Relaxed structures: I4/mmm VNi3(001) on Fm-3m TiN(100)

4 cells of VNi3(001) on 5 of TiN(100), with [010] along [01-3]; the film is strained by −4.0% and −4.0% in the plane and +3.7% along its normal. The learned potential PET-MAD placed the film on the substrate, for up to three pairs of terminations. DFT then relaxed up to 6 Å on each side of the interface, with the rest of the substrate held and the rest of the film rigid, and the same atoms of each slab alone.

The interface (30 N, 48 Ni, 30 Ti and 16 V atoms), relaxed in r2SCAN+rVV10:
124
Lattice="2.9929 5.9858 0 -5.9858 2.9929 0 0 0 40.32" pbc="T T F"
N -5.984 2.993 7.314
N -2.991 2.993 7.314
N 0.001 2.993 7.314
N -2.991 5.985 7.314
N 0.001 5.985 7.314
Ti -1.496 1.494 7.496
Ti -4.489 4.487 7.496
Ti -1.496 4.487 7.496
Ti 1.497 4.487 7.496
Ti -1.496 7.48 7.496
N -1.497 1.495 9.477
Ti -2.995 2.991 9.497
Ti -0.002 2.991 9.497
N -4.49 4.488 9.477
N -1.497 4.488 9.477
N 1.496 4.488 9.477
Ti -2.995 5.984 9.497
Ti -0.002 5.984 9.497
Ti 2.991 5.984 9.497
N -1.497 7.481 9.477
Ti -1.499 1.496 11.578
N -2.993 2.992 11.607
N 0 2.992 11.607
Ti -4.492 4.489 11.578
Ti -1.499 4.489 11.578
Ti 1.494 4.489 11.578
N -2.993 5.984 11.607
N 0 5.985 11.607
N 2.992 5.984 11.607
Ti -1.499 7.482 11.578
N -1.495 1.493 13.695
Ti -2.991 2.989 13.703
Ti 0 2.988 13.71
N -4.49 4.484 13.69
N -1.493 4.485 13.701
N 1.498 4.485 13.701
Ti -2.99 5.982 13.712
Ti 0.006 5.981 13.71
N -1.491 7.478 13.69
Ti -2.991 8.974 13.71
Ti -1.491 1.493 15.823
N -2.981 2.987 15.804
N -0.004 2.982 15.842
Ti -4.492 4.497 15.783
Ti -1.469 4.488 15.838
Ti 1.482 4.471 15.84
N -2.986 5.978 15.795
N 0.017 5.98 15.838
N 2.988 5.979 15.812
Ti -1.483 7.461 15.781
Ti -2.974 5.972 17.811
Ti -3.033 3.024 17.857
N -4.486 4.471 17.911
Ti 0.056 6.046 17.95
N -1.483 7.475 17.901
Ti -2.935 8.922 17.859
N -1.507 1.5 18
Ti -0.037 2.904 17.964
N 1.516 4.427 17.967
N -1.481 4.523 17.963
Ni -4.131 4.592 19.815
Ni -1.726 7.336 19.802
V 1.693 4.172 19.938
V -1.604 4.746 19.942
V -2.531 2.243 20.277
V -0.212 0.605 20.404
Ni -0.295 2.932 20.435
Ni 0.431 5.956 20.429
Ni -2.926 5.933 21.727
Ni -4.392 2.931 21.889
Ni -2.171 3.71 22.12
Ni 2.332 5.153 22.148
Ni -1.437 1.443 22.225
Ni 0.903 2.167 22.213
Ni 0.082 4.437 22.218
Ni -0.764 6.697 22.21
V -3.661 4.423 23.941
Ni 0.099 0.672 23.958
Ni -2.939 2.206 23.961
V -0.658 2.944 23.993
Ni 1.611 3.67 23.958
Ni -1.462 5.187 23.952
V 0.806 5.92 23.997
V -2.168 7.43 23.952
Ni -1.421 1.437 25.823
Ni 0.824 2.186 25.823
Ni -4.414 2.934 25.823
Ni -2.169 3.682 25.823
Ni 0.076 4.43 25.823
Ni 2.32 5.179 25.823
Ni -2.917 5.927 25.823
Ni -0.673 6.675 25.823
V 0.076 0.689 27.666
V -2.917 2.186 27.666
Ni -0.673 2.934 27.666
V 1.572 3.682 27.666
Ni -3.665 4.43 27.666
V -1.421 5.179 27.666
Ni 0.824 5.927 27.666
Ni -2.169 7.423 27.666
Ni -1.42 1.437 29.488
Ni 0.824 2.186 29.489
Ni -4.413 2.934 29.488
Ni -2.169 3.682 29.489
Ni 0.076 4.43 29.488
Ni 2.321 5.179 29.489
Ni -2.917 5.927 29.488
Ni -0.672 6.675 29.489
Ni 0.076 0.69 31.334
Ni -2.917 2.187 31.334
V -0.672 2.935 31.339
Ni 1.572 3.683 31.334
V -3.665 4.432 31.339
Ni -1.421 5.18 31.334
V 0.824 5.928 31.339
V -2.169 7.425 31.339
Ni -1.419 1.438 33.078
Ni 0.826 2.187 33.078
Ni -4.412 2.934 33.078
Ni -2.167 3.683 33.078
Ni 0.077 4.431 33.078
Ni 2.323 5.179 33.078
Ni -2.916 5.927 33.078
Ni -0.67 6.676 33.078

The strained slab of I4/mmm VNi3(001) alone (48 Ni and 16 V atoms), relaxed in r2SCAN+rVV10:
64
Lattice="2.9929 5.9858 0 -5.9858 2.9929 0 0 0 25.92" pbc="T T F"
V 0.101 0.654 6.487
V -2.892 2.15 6.487
V 1.597 3.647 6.487
V -1.396 5.143 6.487
Ni -0.647 2.899 6.622
Ni -3.64 4.395 6.622
Ni 0.849 5.891 6.622
Ni -2.144 7.388 6.622
Ni -1.396 1.402 8.386
Ni 0.849 2.15 8.386
Ni -4.389 2.898 8.386
Ni -2.144 3.647 8.386
Ni 0.101 4.395 8.386
Ni 2.345 5.143 8.386
Ni -2.892 5.891 8.386
Ni -0.647 6.64 8.386
Ni 0.101 0.654 10.234
Ni -2.892 2.15 10.234
Ni 1.597 3.647 10.234
Ni -1.396 5.143 10.234
V -0.648 2.898 10.253
V -3.64 4.395 10.253
V 0.849 5.891 10.253
V -2.144 7.388 10.253
Ni -1.396 1.402 12.097
Ni 0.849 2.15 12.097
Ni -4.389 2.898 12.097
Ni -2.144 3.646 12.097
Ni 0.101 4.395 12.097
Ni 2.345 5.143 12.097
Ni -2.892 5.891 12.097
Ni -0.647 6.639 12.097
V 0.101 0.654 13.939
V -2.892 2.15 13.939
Ni -0.647 2.898 13.939
V 1.597 3.646 13.939
Ni -3.64 4.395 13.939
V -1.396 5.143 13.939
Ni 0.849 5.891 13.939
Ni -2.144 7.388 13.939
Ni -1.395 1.402 15.761
Ni 0.849 2.15 15.763
Ni -4.388 2.898 15.761
Ni -2.144 3.646 15.763
Ni 0.101 4.395 15.761
Ni 2.346 5.143 15.763
Ni -2.892 5.891 15.761
Ni -0.647 6.639 15.763
Ni 0.101 0.655 17.607
Ni -2.892 2.151 17.607
V -0.647 2.899 17.612
Ni 1.597 3.648 17.607
V -3.64 4.396 17.612
Ni -1.396 5.144 17.607
V 0.849 5.892 17.612
V -2.143 7.389 17.612
Ni -1.394 1.402 19.352
Ni 0.851 2.151 19.352
Ni -4.387 2.899 19.352
Ni -2.142 3.647 19.352
Ni 0.102 4.395 19.352
Ni 2.348 5.144 19.352
Ni -2.891 5.891 19.352
Ni -0.645 6.64 19.352

The interface (30 N, 48 Ni, 30 Ti and 16 V atoms), relaxed in r2SCAN+rVV10:
124
Lattice="2.9929 5.9858 0 -5.9858 2.9929 0 0 0 40.32" pbc="T T F"
N -5.984 2.993 7.332
N -2.991 2.993 7.332
N 0.001 2.993 7.332
N -2.991 5.985 7.332
N 0.001 5.985 7.332
Ti -1.496 1.494 7.514
Ti -4.489 4.487 7.514
Ti -1.496 4.487 7.514
Ti 1.497 4.487 7.514
Ti -1.496 7.48 7.514
N -1.497 1.495 9.495
Ti -2.995 2.991 9.515
Ti -0.002 2.991 9.515
N -4.49 4.488 9.495
N -1.497 4.488 9.495
N 1.496 4.488 9.495
Ti -2.995 5.984 9.515
Ti -0.002 5.984 9.515
Ti 2.991 5.984 9.515
N -1.497 7.481 9.495
Ti -1.499 1.496 11.595
N -2.993 2.992 11.625
N 0 2.992 11.625
Ti -4.492 4.489 11.595
Ti -1.499 4.489 11.595
Ti 1.494 4.489 11.595
N -2.993 5.984 11.625
N 0 5.985 11.625
N 2.992 5.984 11.625
Ti -1.499 7.482 11.595
N -1.498 1.496 13.698
Ti -2.994 2.994 13.726
Ti 0 2.992 13.726
N -4.49 4.487 13.715
N -1.496 4.49 13.715
N 1.492 4.488 13.715
Ti -2.995 5.985 13.735
Ti -0.003 5.986 13.726
Ti 2.99 5.984 13.726
N -1.5 7.485 13.715
Ti -1.498 1.497 15.817
Ti -4.497 4.488 15.823
Ti -1.497 4.484 15.824
Ti 1.493 4.495 15.823
Ti -1.492 7.484 15.824
N -2.991 2.995 15.868
N 0 2.99 15.868
N -2.995 5.986 15.868
N -0.004 5.989 15.868
N 2.988 5.984 15.868
N -1.498 1.497 17.857
N -4.468 4.473 17.93
N -1.482 4.513 17.93
N 1.478 4.467 17.929
N -1.522 7.499 17.93
Ti -2.97 2.994 17.975
Ti -0.001 2.968 17.974
Ti -2.995 5.987 17.956
Ti -0.002 6.01 17.974
Ti 2.966 5.986 17.974
Ni 1.567 4.098 19.895
Ni -4.097 4.566 19.895
Ni -1.572 4.887 19.896
Ni -1.893 7.412 19.895
Ni -0.166 0.518 20.351
Ni -2.831 2.482 20.353
Ni -0.517 2.833 20.352
Ni 0.512 6.154 20.351
Ni -2.995 5.99 21.649
Ni -4.492 2.997 21.969
Ni -0.002 4.494 21.968
Ni -1.499 1.501 22.11
V 0.796 2.245 22.079
V -2.242 3.796 22.08
V 2.238 5.191 22.079
V -0.801 6.743 22.079
Ni 0.009 0.746 23.895
Ni -3.006 2.256 23.895
Ni -0.744 3.009 23.894
Ni 1.504 3.737 23.874
Ni -3.734 4.503 23.874
Ni -1.508 5.251 23.874
Ni 0.74 5.979 23.894
Ni -2.256 7.477 23.874
V -1.499 1.501 25.743
Ni 0.746 2.249 25.743
V -4.492 2.997 25.743
Ni -2.247 3.746 25.743
V -0.002 4.494 25.743
Ni 2.242 5.242 25.743
V -2.995 5.99 25.743
Ni -0.75 6.739 25.743
Ni -0.002 0.753 27.586
Ni -2.995 2.249 27.586
Ni -0.75 2.997 27.586
Ni 1.494 3.746 27.586
Ni -3.743 4.494 27.586
Ni -1.499 5.242 27.586
Ni 0.746 5.99 27.586
Ni -2.247 7.487 27.586
Ni -1.498 1.503 29.417
V 0.744 2.25 29.411
Ni -4.49 2.999 29.417
V -2.249 3.746 29.411
Ni -0.001 4.495 29.417
V 2.241 5.243 29.411
Ni -2.994 5.992 29.417
V -0.752 6.739 29.411
Ni -0.002 0.754 31.26
Ni -2.995 2.25 31.26
Ni -0.749 2.998 31.259
Ni 1.495 3.747 31.26
Ni -3.742 4.495 31.259
Ni -1.498 5.243 31.26
Ni 0.747 5.991 31.259
Ni -2.246 7.487 31.259
Ni 0.747 2.253 33.033
Ni -2.245 3.749 33.033
Ni 2.244 5.246 33.033
Ni -0.749 6.742 33.033
V -1.498 1.504 33.115
V -4.49 3 33.115
V -0.001 4.497 33.115
V -2.994 5.993 33.115

The strained slab of I4/mmm VNi3(001) alone (48 Ni and 16 V atoms), relaxed in r2SCAN+rVV10:
64
Lattice="2.9929 5.9858 0 -5.9858 2.9929 0 0 0 25.92" pbc="T T F"
Ni 0.124 1.003 6.501
Ni -3.12 2.004 6.503
Ni -0.999 3.123 6.502
Ni 1.37 3.501 6.503
Ni -3.494 4.373 6.501
Ni -1.373 5.493 6.501
Ni 0.996 5.87 6.501
Ni -2.495 7.613 6.502
Ni -1.5 1.502 8.215
Ni -4.489 3.002 8.216
Ni 0 4.498 8.216
Ni -2.996 5.992 8.216
V 0.744 2.251 8.348
V -2.245 3.749 8.348
V 2.244 5.245 8.348
V -0.752 6.74 8.349
Ni -0.003 0.754 10.151
Ni -2.995 2.253 10.151
Ni -0.749 2.999 10.151
Ni 1.495 3.749 10.151
Ni -3.744 4.497 10.151
Ni -1.499 5.243 10.151
Ni 0.745 5.994 10.151
Ni -2.246 7.488 10.152
V -1.499 1.503 12.003
Ni 0.746 2.251 12.003
V -4.492 3 12.003
Ni -2.247 3.748 12.003
V -0.002 4.496 12.003
Ni 2.242 5.244 12.003
V -2.995 5.992 12.003
Ni -0.75 6.741 12.003
Ni -0.002 0.755 13.845
Ni -2.995 2.251 13.845
Ni -0.75 3 13.845
Ni 1.494 3.748 13.845
Ni -3.743 4.496 13.845
Ni -1.499 5.244 13.845
Ni 0.746 5.992 13.845
Ni -2.247 7.489 13.845
Ni -1.498 1.505 15.677
V 0.744 2.252 15.67
Ni -4.49 3.001 15.677
V -2.249 3.748 15.67
Ni -0.001 4.498 15.677
V 2.241 5.245 15.67
Ni -2.994 5.994 15.677
V -0.752 6.741 15.67
Ni -0.002 0.756 17.52
Ni -2.995 2.253 17.52
Ni -0.749 3 17.519
Ni 1.495 3.749 17.52
Ni -3.742 4.497 17.519
Ni -1.498 5.245 17.52
Ni 0.747 5.993 17.519
Ni -2.246 7.49 17.519
Ni 0.747 2.255 19.292
Ni -2.245 3.752 19.292
Ni 2.244 5.248 19.292
Ni -0.749 6.744 19.292
V -1.498 1.506 19.374
V -4.49 3.003 19.374
V -0.001 4.499 19.374
V -2.994 5.995 19.374
